Relaxed crystal structures

MnCrO4 (C2/m), relaxed in r2SCAN+rVV10:
{"group": "C2/m", "cell": {"a": 10.063, "b": 2.856, "c": 4.972, "beta": 119.6}, "sites": [["Cr", "2a", 0, 0, 0], ["Mn", "2d", 0, 0.5, 0.5], ["O", "4i", 0.1087, 0, 0.7716], ["O", "4i", 0.3932, 0, 0.7256]]}

MnCrO4 (Cmcm), relaxed in r2SCAN+rVV10:
{"group": "Cmcm", "cell": {"a": 5.56, "b": 8.078, "c": 6.313}, "sites": [["Mn", "4a", 0, 0, 0], ["Cr", "4c", 0, 0.3607, 0.25], ["O", "8f", 0, 0.2423, 0.0383], ["O", "8g", 0.255, 0.476, 0.25]]}

MnMoO4 (P2/c), relaxed in r2SCAN+rVV10:
{"group": "P2/c", "cell": {"a": 4.717, "b": 5.694, "c": 4.933, "beta": 90.53}, "sites": [["Mn", "2f", 0.5, 0.682, 0.25], ["Mo", "2e", 0, 0.1866, 0.25], ["O", "4g", 0.2178, 0.1051, 0.9431], ["O", "4g", 0.2564, 0.3794, 0.402]]}

MnCrO4 (P21/c), relaxed in r2SCAN+rVV10:
{"group": "P2_1/c", "cell": {"a": 5.257, "b": 4.367, "c": 5.264, "beta": 113.74}, "sites": [["Cr", "2a", 0, 0, 0], ["Mn", "2d", 0.5, 0, 0.5], ["O", "4e", 0.1553, 0.2991, 0.8511], ["O", "4e", 0.6534, 0.2953, 0.3421]]}

MnCrO4 (I41md), relaxed in r2SCAN+rVV10:
{"group": "I4_1md", "cell": {"a": 6.199, "c": 5.775}, "sites": [["Cr", "4a", 0, 0, 0.008], ["Mn", "4a", 0, 0, 0.5109], ["O", "8b", 0, 0.3019, 0.008], ["O", "8b", 0, 0.3043, 0.5133]]}

MnMoO4 (C2/m), relaxed in r2SCAN+rVV10:
{"group": "C2/m", "cell": {"a": 9.156, "b": 5.832, "c": 4.589, "beta": 91.19}, "sites": [["Mo", "4g", 0, 0.272, 0], ["Mn", "4i", 0.24, 0, 0.5079], ["O", "8j", 0.1481, 0.2565, 0.2971], ["O", "4i", 0.0973, 0, 0.8007], ["O", "4i", 0.386, 0, 0.2206]]}

MnWO4 (C2/m), relaxed in r2SCAN+rVV10:
{"group": "C2/m", "cell": {"a": 9.21, "b": 5.905, "c": 4.618, "beta": 90.84}, "sites": [["W", "4g", 0, 0.2695, 0], ["Mn", "4i", 0.2397, 0, 0.5069], ["O", "8j", 0.1451, 0.2565, 0.292], ["O", "4i", 0.0955, 0, 0.8053], ["O", "4i", 0.3875, 0, 0.2169]]}

MnO(SeO3) (P21/m), relaxed in r2SCAN+rVV10:
{"group": "P2_1/m", "cell": {"a": 5.516, "b": 5.752, "c": 4.462, "beta": 95.39}, "sites": [["Mn", "2a", 0, 0, 0], ["Se", "2e", 0.3618, 0.25, 0.5774], ["O", "4f", 0.2762, 0.017, 0.7682], ["O", "2e", 0.1286, 0.25, 0.2593], ["O", "2e", 0.8552, 0.25, 0.8037]]}
